Relaxed structures from a DFT study of SiCl4 adsorbed on bare Nb(110)

They can include metastable forms and reference structures, such as a clean host or a free molecule. Learned potentials proposed many of the starting structures, and made any amorphous part.

A slab (Cl4Nb64Si), relaxed in r2SCAN+rVV10 with the first 32 atoms held:
69
Lattice="11.4108 0 0 -3.8036 10.7582 0 0 0 28" pbc="T T F"
Nb 0.951 1.345 5
Nb 3.804 1.345 5
Nb 6.656 1.345 5
Nb 9.509 1.345 5
Nb 0 4.034 5
Nb 2.853 4.034 5
Nb 5.705 4.034 5
Nb 8.558 4.034 5
Nb -0.951 6.724 5
Nb 1.902 6.724 5
Nb 4.755 6.724 5
Nb 7.607 6.724 5
Nb -1.902 9.413 5
Nb 0.951 9.413 5
Nb 3.804 9.413 5
Nb 6.656 9.413 5
Nb 0 0 7.329
Nb 2.853 0 7.329
Nb 5.705 0 7.329
Nb 8.558 0 7.329
Nb -0.951 2.689 7.329
Nb 1.902 2.689 7.329
Nb 4.755 2.689 7.329
Nb 7.607 2.689 7.329
Nb -1.902 5.379 7.329
Nb 0.951 5.379 7.329
Nb 3.804 5.379 7.329
Nb 6.656 5.379 7.329
Nb -2.853 8.069 7.329
Nb 0 8.069 7.329
Nb 2.853 8.069 7.329
Nb 5.705 8.069 7.329
Nb 0.954 1.343 9.648
Nb -0.947 6.723 9.648
Nb -1.903 9.414 9.644
Nb 0.953 9.41 9.648
Nb 6.659 9.41 9.648
Nb 3.808 1.347 9.662
Nb 9.508 1.346 9.657
Nb 6.653 1.352 9.671
Nb 0.003 4.035 9.654
Nb 2.859 4.035 9.679
Nb 5.692 4.044 9.705
Nb 8.55 4.035 9.671
Nb 1.903 6.723 9.673
Nb 4.756 6.717 9.679
Nb 7.607 6.719 9.662
Nb 3.804 9.41 9.654
Nb 7.663 2.65 11.881
Nb -0.933 2.675 11.903
Nb 1.904 2.683 11.858
Nb -1.865 5.373 11.883
Nb 0.894 5.405 11.901
Nb -2.851 8.067 11.872
Nb -0.022 8.083 11.906
Nb 2.809 8.113 11.901
Nb 5.712 8.068 11.859
Nb -3.792 10.75 11.89
Nb 1.919 10.725 11.883
Nb 4.774 10.746 11.903
Nb -0.949 10.756 11.872
Nb 4.75 2.687 11.971
Nb 3.756 5.412 11.983
Nb 6.657 5.384 11.971
Cl 3.51 5.584 14.84
Cl 4.874 2.559 14.851
Cl 6.817 5.3 14.854
Si 5.077 4.473 15.537
Cl 5.074 4.472 17.555

A slab (Cl4Nb64Si), relaxed in r2SCAN+rVV10 with the first 32 atoms held:
69
Lattice="11.4108 0 0 -3.8036 10.7582 0 0 0 28" pbc="T T F"
Nb 0.951 1.345 5
Nb 3.804 1.345 5
Nb 6.656 1.345 5
Nb 9.509 1.345 5
Nb 0 4.034 5
Nb 2.853 4.034 5
Nb 5.705 4.034 5
Nb 8.558 4.034 5
Nb -0.951 6.724 5
Nb 1.902 6.724 5
Nb 4.755 6.724 5
Nb 7.607 6.724 5
Nb -1.902 9.413 5
Nb 0.951 9.413 5
Nb 3.804 9.413 5
Nb 6.656 9.413 5
Nb 0 0 7.329
Nb 2.853 0 7.329
Nb 5.705 0 7.329
Nb 8.558 0 7.329
Nb -0.951 2.689 7.329
Nb 1.902 2.689 7.329
Nb 4.755 2.689 7.329
Nb 7.607 2.689 7.329
Nb -1.902 5.379 7.329
Nb 0.951 5.379 7.329
Nb 3.804 5.379 7.329
Nb 6.656 5.379 7.329
Nb -2.853 8.069 7.329
Nb 0 8.069 7.329
Nb 2.853 8.069 7.329
Nb 5.705 8.069 7.329
Nb 3.818 1.335 9.631
Nb 6.648 1.327 9.608
Nb 1.894 6.723 9.643
Nb 4.736 6.742 9.642
Nb 0.967 9.421 9.591
Nb 3.793 9.417 9.61
Nb 0.978 1.331 9.694
Nb 9.524 1.358 9.708
Nb 0.003 4.031 9.74
Nb 2.859 4.026 9.667
Nb 8.546 4.029 9.664
Nb 5.682 4.058 9.651
Nb -0.936 6.722 9.677
Nb 7.588 6.743 9.675
Nb -1.885 9.394 9.656
Nb 6.657 9.423 9.663
Nb 7.458 2.593 11.827
Nb 2.067 2.604 11.931
Nb 4.747 2.693 11.905
Nb 3.775 5.414 11.868
Nb 0.096 8.139 11.943
Nb 2.819 8.1 11.856
Nb 5.644 8.123 11.87
Nb 8.517 8.12 11.912
Nb -3.69 10.668 11.918
Nb -0.856 10.71 11.891
Nb 1.925 10.714 11.9
Nb 1.001 5.373 12.045
Nb 6.585 5.431 11.951
Nb -1.924 5.482 11.953
Nb 4.74 10.747 11.966
Nb 10.354 2.788 12.103
Si 8.304 4.071 13.643
Cl 10.083 0.789 13.825
Cl -0.65 6.647 13.813
Cl 0.735 3.551 13.85
Cl 8.353 4.054 15.711

A slab (Cl4Nb64Si), relaxed in rev-vdW-DF2 with the first 32 atoms held:
69
Lattice="11.4062 0 0 -3.8021 10.7539 0 0 0 27.9888" pbc="T T F"
Nb 0.951 1.345 4.998
Nb 3.803 1.345 4.998
Nb 6.653 1.345 4.998
Nb 9.505 1.345 4.998
Nb 0 4.032 4.998
Nb 2.852 4.032 4.998
Nb 5.703 4.032 4.998
Nb 8.555 4.032 4.998
Nb -0.951 6.721 4.998
Nb 1.901 6.721 4.998
Nb 4.753 6.721 4.998
Nb 7.604 6.721 4.998
Nb -1.901 9.409 4.998
Nb 0.951 9.409 4.998
Nb 3.803 9.409 4.998
Nb 6.653 9.409 4.998
Nb 0 0 7.326
Nb 2.852 0 7.326
Nb 5.703 0 7.326
Nb 8.555 0 7.326
Nb -0.951 2.688 7.326
Nb 1.901 2.688 7.326
Nb 4.753 2.688 7.326
Nb 7.604 2.688 7.326
Nb -1.901 5.377 7.326
Nb 0.951 5.377 7.326
Nb 3.803 5.377 7.326
Nb 6.653 5.377 7.326
Nb -2.852 8.066 7.326
Nb 0 8.066 7.326
Nb 2.852 8.066 7.326
Nb 5.703 8.066 7.326
Nb 0.947 1.345 9.657
Nb 3.803 1.348 9.666
Nb 6.653 1.35 9.68
Nb 9.502 1.346 9.676
Nb -0.001 4.031 9.659
Nb 2.86 4.031 9.673
Nb 5.714 4.025 9.699
Nb 8.549 4.032 9.68
Nb -0.952 6.721 9.656
Nb 1.903 6.719 9.662
Nb 4.756 6.714 9.673
Nb 7.601 6.719 9.666
Nb -1.901 9.409 9.653
Nb 0.95 9.411 9.656
Nb 3.803 9.411 9.66
Nb 6.652 9.413 9.657
Nb 2.852 0.001 11.882
Nb -0.904 2.668 11.906
Nb 1.875 2.692 11.893
Nb -1.898 5.378 11.872
Nb 0.939 5.386 11.908
Nb 3.757 5.409 11.891
Nb -0.008 8.071 11.895
Nb 2.839 8.073 11.908
Nb 5.691 8.089 11.893
Nb 8.554 8.064 11.882
Nb -3.786 10.743 11.911
Nb 4.787 10.717 11.906
Nb 1.901 10.751 11.872
Nb 4.749 2.689 11.964
Nb 7.645 2.66 11.975
Nb 6.652 5.38 11.964
Cl 7.91 2.473 14.831
Cl 4.581 2.751 14.847
Cl 6.536 5.519 14.847
Si 6.332 3.589 15.558
Cl 6.334 3.588 17.594

A slab (Cl4Nb64Si), relaxed in vdW-DF2 with the first 32 atoms held:
69
Lattice="11.7131 0 0 -3.9044 11.0433 0 0 0 28.742" pbc="T T F"
Nb 0.976 1.381 5.133
Nb 3.905 1.381 5.133
Nb 6.832 1.381 5.133
Nb 9.761 1.381 5.133
Nb 0 4.141 5.133
Nb 2.929 4.141 5.133
Nb 5.856 4.141 5.133
Nb 8.785 4.141 5.133
Nb -0.976 6.902 5.133
Nb 1.952 6.902 5.133
Nb 4.881 6.902 5.133
Nb 7.809 6.902 5.133
Nb -1.952 9.662 5.133
Nb 0.976 9.662 5.133
Nb 3.905 9.662 5.133
Nb 6.832 9.662 5.133
Nb 0 0 7.523
Nb 2.929 0 7.523
Nb 5.856 0 7.523
Nb 8.785 0 7.523
Nb -0.976 2.76 7.523
Nb 1.952 2.76 7.523
Nb 4.881 2.76 7.523
Nb 7.809 2.76 7.523
Nb -1.952 5.521 7.523
Nb 0.976 5.521 7.523
Nb 3.905 5.521 7.523
Nb 6.832 5.521 7.523
Nb -2.929 8.283 7.523
Nb 0 8.283 7.523
Nb 2.929 8.283 7.523
Nb 5.856 8.283 7.523
Nb 0.976 1.38 9.921
Nb 3.905 1.382 9.924
Nb 6.834 1.38 9.925
Nb 9.763 1.379 9.923
Nb 0 4.141 9.921
Nb 2.927 4.143 9.923
Nb 5.857 4.141 9.929
Nb 8.786 4.14 9.925
Nb -0.976 6.902 9.922
Nb 1.951 6.903 9.922
Nb 4.878 6.903 9.923
Nb 7.807 6.902 9.924
Nb -1.952 9.663 9.921
Nb 0.976 9.663 9.922
Nb 3.904 9.663 9.921
Nb 6.833 9.663 9.921
Nb 2.927 0 12.209
Nb -0.965 2.757 12.211
Nb 1.945 2.762 12.21
Nb 4.876 2.761 12.209
Nb 7.821 2.753 12.209
Nb -1.948 5.523 12.205
Nb 0.974 5.525 12.214
Nb 3.892 5.531 12.206
Nb 6.832 5.527 12.21
Nb -2.928 8.284 12.209
Nb -0.001 8.284 12.212
Nb 2.925 8.284 12.214
Nb 5.854 8.291 12.21
Nb -3.901 11.042 12.215
Nb 1.952 11.04 12.206
Nb 4.888 11.035 12.211
Cl 8.049 2.593 16.083
Cl 4.705 2.935 16.11
Cl 6.678 5.662 16.062
Si 6.482 3.738 16.782
Cl 6.499 3.764 18.837

A slab (Cl4Nb64Si), relaxed in rev-vdW-DF2 with the first 32 atoms held:
69
Lattice="11.4062 0 0 -3.8021 10.7539 0 0 0 27.9888" pbc="T T F"
Nb 0.951 1.345 4.998
Nb 3.803 1.345 4.998
Nb 6.653 1.345 4.998
Nb 9.505 1.345 4.998
Nb 0 4.032 4.998
Nb 2.852 4.032 4.998
Nb 5.703 4.032 4.998
Nb 8.555 4.032 4.998
Nb -0.951 6.721 4.998
Nb 1.901 6.721 4.998
Nb 4.753 6.721 4.998
Nb 7.604 6.721 4.998
Nb -1.901 9.409 4.998
Nb 0.951 9.409 4.998
Nb 3.803 9.409 4.998
Nb 6.653 9.409 4.998
Nb 0 0 7.326
Nb 2.852 0 7.326
Nb 5.703 0 7.326
Nb 8.555 0 7.326
Nb -0.951 2.688 7.326
Nb 1.901 2.688 7.326
Nb 4.753 2.688 7.326
Nb 7.604 2.688 7.326
Nb -1.901 5.377 7.326
Nb 0.951 5.377 7.326
Nb 3.803 5.377 7.326
Nb 6.653 5.377 7.326
Nb -2.852 8.066 7.326
Nb 0 8.066 7.326
Nb 2.852 8.066 7.326
Nb 5.703 8.066 7.326
Nb 0.944 1.349 9.594
Nb 6.657 1.353 9.634
Nb 9.488 1.352 9.643
Nb 0.004 4.04 9.641
Nb -0.957 6.715 9.631
Nb 4.762 6.713 9.635
Nb 3.815 1.331 9.67
Nb 2.859 4.016 9.672
Nb 5.718 4.024 9.673
Nb 8.549 4.044 9.67
Nb 1.914 6.725 9.685
Nb 7.598 6.719 9.666
Nb -1.901 9.412 9.668
Nb 0.96 9.399 9.713
Nb 3.787 9.411 9.696
Nb 6.648 9.427 9.673
Nb -0.947 2.688 11.845
Nb 2.794 0.041 11.862
Nb 8.488 0.073 11.927
Nb 4.827 2.622 11.944
Nb 7.602 2.674 11.91
Nb -1.881 5.392 11.9
Nb 0.883 5.423 11.863
Nb -2.778 8.012 11.881
Nb 5.732 0.049 11.972
Nb 0.041 0.094 11.951
Nb 1.837 2.612 11.957
Nb 3.766 5.287 11.973
Nb 6.629 5.393 11.974
Nb -0.04 8.027 11.967
Nb 2.94 7.995 12.04
Nb 5.766 8.137 11.974
Si 4.786 6.698 13.747
Cl 3.227 3.573 13.816
Cl 1.344 9.129 13.818
Cl 6.253 9.865 13.81
Cl 4.795 6.69 15.83

A slab (Cl4Nb64Si), relaxed in vdW-DF2 with the first 32 atoms held:
69
Lattice="11.7131 0 0 -3.9044 11.0433 0 0 0 28.742" pbc="T T F"
Nb 0.976 1.381 5.133
Nb 3.905 1.381 5.133
Nb 6.832 1.381 5.133
Nb 9.761 1.381 5.133
Nb 0 4.141 5.133
Nb 2.929 4.141 5.133
Nb 5.856 4.141 5.133
Nb 8.785 4.141 5.133
Nb -0.976 6.902 5.133
Nb 1.952 6.902 5.133
Nb 4.881 6.902 5.133
Nb 7.809 6.902 5.133
Nb -1.952 9.662 5.133
Nb 0.976 9.662 5.133
Nb 3.905 9.662 5.133
Nb 6.832 9.662 5.133
Nb 0 0 7.523
Nb 2.929 0 7.523
Nb 5.856 0 7.523
Nb 8.785 0 7.523
Nb -0.976 2.76 7.523
Nb 1.952 2.76 7.523
Nb 4.881 2.76 7.523
Nb 7.809 2.76 7.523
Nb -1.952 5.521 7.523
Nb 0.976 5.521 7.523
Nb 3.905 5.521 7.523
Nb 6.832 5.521 7.523
Nb -2.929 8.283 7.523
Nb 0 8.283 7.523
Nb 2.929 8.283 7.523
Nb 5.856 8.283 7.523
Nb 0.968 1.387 9.852
Nb 3.92 1.366 9.927
Nb 6.835 1.388 9.89
Nb 9.743 1.389 9.897
Nb 0.004 4.148 9.892
Nb 2.936 4.12 9.932
Nb 5.869 4.134 9.929
Nb 8.775 4.154 9.925
Nb -0.981 6.896 9.886
Nb 1.974 6.901 9.941
Nb 4.893 6.891 9.898
Nb 7.8 6.904 9.919
Nb -1.952 9.664 9.92
Nb 6.825 9.685 9.932
Nb 0.991 9.648 9.973
Nb 3.894 9.66 9.956
Nb 2.856 0.037 12.148
Nb -0.97 2.77 12.141
Nb 0.902 5.569 12.15
Nb 8.707 0.087 12.23
Nb 4.973 2.676 12.248
Nb 7.793 2.749 12.216
Nb -1.944 5.547 12.207
Nb -2.84 8.224 12.174
Nb 5.901 0.046 12.286
Nb 0.047 0.111 12.27
Nb 1.877 2.675 12.279
Nb 3.875 5.425 12.307
Nb 6.809 5.547 12.281
Nb -0.032 8.233 12.281
Nb 3.056 8.175 12.349
Nb 5.918 8.354 12.307
Si 4.95 6.852 14.095
Cl 3.327 3.609 14.21
Cl 1.415 9.349 14.198
Cl 6.414 10.174 14.198
Cl 4.957 6.822 16.212
